Relaxed structures from a DFT study of CHCCH adsorbed on N/Ti-terminated TiN(100)

They can include metastable forms and reference structures, such as a clean host or a free molecule. Learned potentials proposed many of the starting structures, and made any amorphous part.

A slab (C3H2N48Ti48), relaxed in rev-vdW-DF2 with the first 48 atoms held:
101
Lattice="10.7848 0 0 -4.148 9.9552 0 0 0 22.5" pbc="T T F"
N 0.01 0 6
Ti 2.084 0.415 6
N 4.158 0.83 6
Ti 6.232 1.244 6
N 8.306 1.659 6
Ti -0.405 2.074 6
N 1.669 2.489 6
Ti 3.743 2.904 6
N 5.817 3.318 6
Ti 7.891 3.733 6
N -0.82 4.148 6
Ti 1.254 4.563 6
N 3.328 4.978 6
Ti 5.402 5.392 6
N 7.476 5.807 6
Ti -1.234 6.222 6
N 0.84 6.637 6
Ti 2.914 7.052 6
N 4.988 7.466 6
Ti 7.062 7.881 6
N -1.649 8.296 6
Ti 0.425 8.711 6
N 2.499 9.126 6
Ti 4.573 9.54 6
Ti 0.01 0 8.115
N 2.084 0.415 8.115
Ti 4.158 0.83 8.115
N 6.232 1.244 8.115
Ti 8.306 1.659 8.115
N -0.405 2.074 8.115
Ti 1.669 2.489 8.115
N 3.743 2.904 8.115
Ti 5.817 3.318 8.115
N 7.891 3.733 8.115
Ti -0.82 4.148 8.115
N 1.254 4.563 8.115
Ti 3.328 4.978 8.115
N 5.402 5.392 8.115
Ti 7.476 5.807 8.115
N -1.234 6.222 8.115
Ti 0.84 6.637 8.115
N 2.914 7.052 8.115
Ti 4.988 7.466 8.115
N 7.062 7.881 8.115
Ti -1.649 8.296 8.115
N 0.425 8.711 8.115
Ti 2.499 9.126 8.115
N 4.573 9.54 8.115
Ti 2.046 0.4 10.228
N 4.158 0.83 10.247
Ti 6.27 1.259 10.228
Ti -0.434 2.035 10.223
N 1.664 2.486 10.248
Ti 3.752 2.911 10.221
N 5.821 3.315 10.243
Ti 7.89 3.697 10.214
N -0.82 4.144 10.249
Ti 1.259 4.57 10.228
N 3.328 4.976 10.243
Ti 5.396 5.378 10.22
N 7.476 5.807 10.245
Ti -1.228 6.236 10.22
N 0.84 6.638 10.243
Ti 2.909 7.045 10.228
N 4.988 7.471 10.249
Ti 7.063 7.918 10.214
N -1.653 8.3 10.243
Ti 0.415 8.704 10.221
N 2.504 9.128 10.248
Ti 4.602 9.579 10.223
N 0.01 0.001 10.259
N 8.306 1.658 10.259
Ti 4.158 0.83 12.229
Ti 1.67 2.489 12.237
Ti 5.822 3.317 12.237
Ti -0.825 4.155 12.237
Ti 3.328 4.977 12.24
Ti 7.476 5.807 12.223
Ti 0.839 6.638 12.24
Ti 4.993 7.459 12.237
Ti -1.654 8.297 12.238
Ti 2.498 9.126 12.237
N -0.396 2.102 12.312
N 7.886 3.755 12.344
N 7.066 7.86 12.344
N 4.564 9.513 12.311
N 2.094 0.418 12.374
N 6.222 1.241 12.373
N 3.743 2.9 12.383
N 1.254 4.561 12.389
N 5.406 5.393 12.384
N -1.238 6.222 12.384
N 2.914 7.053 12.389
N 0.425 8.714 12.383
Ti 8.327 1.663 12.494
Ti 6.626 9.952 12.493
C 10.636 0.107 14.624
C 8.465 1.55 14.624
C 9.551 0.829 14.781
H 0.706 0.08 15.302
H 7.612 1.579 15.305

A slab (C3H2N48Ti48), relaxed in rev-vdW-DF2 with the first 48 atoms held:
101
Lattice="10.7848 0 0 -4.148 9.9552 0 0 0 22.5" pbc="T T F"
N 0.01 0 6
Ti 2.084 0.415 6
N 4.158 0.83 6
Ti 6.232 1.244 6
N 8.306 1.659 6
Ti -0.405 2.074 6
N 1.669 2.489 6
Ti 3.743 2.904 6
N 5.817 3.318 6
Ti 7.891 3.733 6
N -0.82 4.148 6
Ti 1.254 4.563 6
N 3.328 4.978 6
Ti 5.402 5.392 6
N 7.476 5.807 6
Ti -1.234 6.222 6
N 0.84 6.637 6
Ti 2.914 7.052 6
N 4.988 7.466 6
Ti 7.062 7.881 6
N -1.649 8.296 6
Ti 0.425 8.711 6
N 2.499 9.126 6
Ti 4.573 9.54 6
Ti 0.01 0 8.115
N 2.084 0.415 8.115
Ti 4.158 0.83 8.115
N 6.232 1.244 8.115
Ti 8.306 1.659 8.115
N -0.405 2.074 8.115
Ti 1.669 2.489 8.115
N 3.743 2.904 8.115
Ti 5.817 3.318 8.115
N 7.891 3.733 8.115
Ti -0.82 4.148 8.115
N 1.254 4.563 8.115
Ti 3.328 4.978 8.115
N 5.402 5.392 8.115
Ti 7.476 5.807 8.115
N -1.234 6.222 8.115
Ti 0.84 6.637 8.115
N 2.914 7.052 8.115
Ti 4.988 7.466 8.115
N 7.062 7.881 8.115
Ti -1.649 8.296 8.115
N 0.425 8.711 8.115
Ti 2.499 9.126 8.115
N 4.573 9.54 8.115
N 0.01 -0.001 10.247
Ti 2.078 0.438 10.217
N 4.155 0.836 10.248
Ti 6.227 1.252 10.221
N 8.312 1.663 10.244
Ti -0.374 2.08 10.23
Ti 3.707 2.925 10.224
N 5.809 3.32 10.247
Ti 7.891 3.733 10.22
N -0.812 4.147 10.247
Ti 1.291 4.542 10.224
Ti 5.371 5.385 10.23
N 7.471 5.804 10.244
Ti -1.228 6.215 10.221
N 0.843 6.631 10.248
Ti 2.919 7.027 10.217
N 4.988 7.467 10.247
Ti 7.066 7.878 10.223
N -1.648 8.299 10.243
Ti 0.424 8.71 10.216
N 2.498 9.123 10.243
Ti 4.569 9.545 10.223
N 1.668 2.487 10.259
N 3.33 4.979 10.259
Ti 0.014 0.001 12.239
Ti 4.152 0.822 12.238
Ti 8.3 1.66 12.233
Ti 5.816 3.322 12.238
Ti -0.818 4.144 12.238
Ti 7.482 5.806 12.233
Ti 0.846 6.645 12.238
Ti 4.983 7.465 12.239
Ti -1.647 8.284 12.23
Ti 2.496 9.137 12.23
N 2.085 0.392 12.346
N 3.758 2.883 12.314
N 1.239 4.583 12.312
N 2.913 7.074 12.346
N 6.231 1.246 12.384
N -0.413 2.07 12.376
N 7.891 3.733 12.381
N 5.41 5.396 12.377
N -1.234 6.22 12.384
N 7.062 7.88 12.385
N 0.425 8.711 12.381
N 4.572 9.541 12.385
Ti 1.689 2.492 12.497
Ti 3.308 4.973 12.498
C 1.769 2.651 14.626
C 3.222 4.814 14.626
C 2.495 3.733 14.783
H 0.983 2.305 15.301
H 4.005 5.16 15.305

A slab (C3H2N48Ti48), relaxed in rev-vdW-DF2 with the first 48 atoms held:
101
Lattice="10.7848 0 0 -4.148 9.9552 0 0 0 22.5" pbc="T T F"
N 0.01 0 6
Ti 2.084 0.415 6
N 4.158 0.83 6
Ti 6.232 1.244 6
N 8.306 1.659 6
Ti -0.405 2.074 6
N 1.669 2.489 6
Ti 3.743 2.904 6
N 5.817 3.318 6
Ti 7.891 3.733 6
N -0.82 4.148 6
Ti 1.254 4.563 6
N 3.328 4.978 6
Ti 5.402 5.392 6
N 7.476 5.807 6
Ti -1.234 6.222 6
N 0.84 6.637 6
Ti 2.914 7.052 6
N 4.988 7.466 6
Ti 7.062 7.881 6
N -1.649 8.296 6
Ti 0.425 8.711 6
N 2.499 9.126 6
Ti 4.573 9.54 6
Ti 0.01 0 8.115
N 2.084 0.415 8.115
Ti 4.158 0.83 8.115
N 6.232 1.244 8.115
Ti 8.306 1.659 8.115
N -0.405 2.074 8.115
Ti 1.669 2.489 8.115
N 3.743 2.904 8.115
Ti 5.817 3.318 8.115
N 7.891 3.733 8.115
Ti -0.82 4.148 8.115
N 1.254 4.563 8.115
Ti 3.328 4.978 8.115
N 5.402 5.392 8.115
Ti 7.476 5.807 8.115
N -1.234 6.222 8.115
Ti 0.84 6.637 8.115
N 2.914 7.052 8.115
Ti 4.988 7.466 8.115
N 7.062 7.881 8.115
Ti -1.649 8.296 8.115
N 0.425 8.711 8.115
Ti 2.499 9.126 8.115
N 4.573 9.54 8.115
N 0.005 0.002 10.243
Ti 2.073 0.404 10.22
N 4.162 0.832 10.249
Ti 6.257 1.286 10.222
Ti -0.438 2.059 10.214
N 1.669 2.489 10.245
Ti 3.776 2.919 10.214
Ti 7.866 3.691 10.223
N -0.824 4.146 10.249
Ti 1.265 4.574 10.22
N 3.333 4.976 10.243
Ti 5.403 5.351 10.228
N 7.476 5.801 10.249
Ti -1.23 6.229 10.228
N 0.84 6.638 10.243
Ti 2.911 7.04 10.221
N 4.988 7.466 10.247
Ti 7.064 7.892 10.222
N -1.65 8.295 10.243
Ti 0.42 8.703 10.228
N 2.499 9.131 10.248
Ti 4.572 9.582 10.228
N 8.305 1.659 10.259
N 5.818 3.319 10.259
Ti 0.007 0.004 12.238
Ti 4.149 0.832 12.237
Ti 1.669 2.489 12.223
Ti -0.811 4.146 12.237
Ti 3.331 4.974 12.237
Ti 7.476 5.808 12.237
Ti 0.84 6.637 12.24
Ti 4.987 7.466 12.229
Ti -1.65 8.296 12.24
Ti 2.499 9.125 12.237
N 6.21 1.225 12.311
N -0.383 2.078 12.344
N 3.721 2.9 12.343
N 7.913 3.752 12.313
N 2.083 0.418 12.384
N 1.255 4.56 12.384
N 5.402 5.402 12.374
N -1.236 6.221 12.389
N 2.917 7.053 12.383
N 7.058 7.88 12.383
N 0.426 8.712 12.389
N 4.573 9.53 12.373
Ti 8.3 1.68 12.493
Ti 5.822 3.297 12.495
C 8.145 1.759 14.624
C 5.973 3.2 14.623
C 7.059 2.479 14.78
H 8.501 0.981 15.302
H 5.614 3.972 15.306
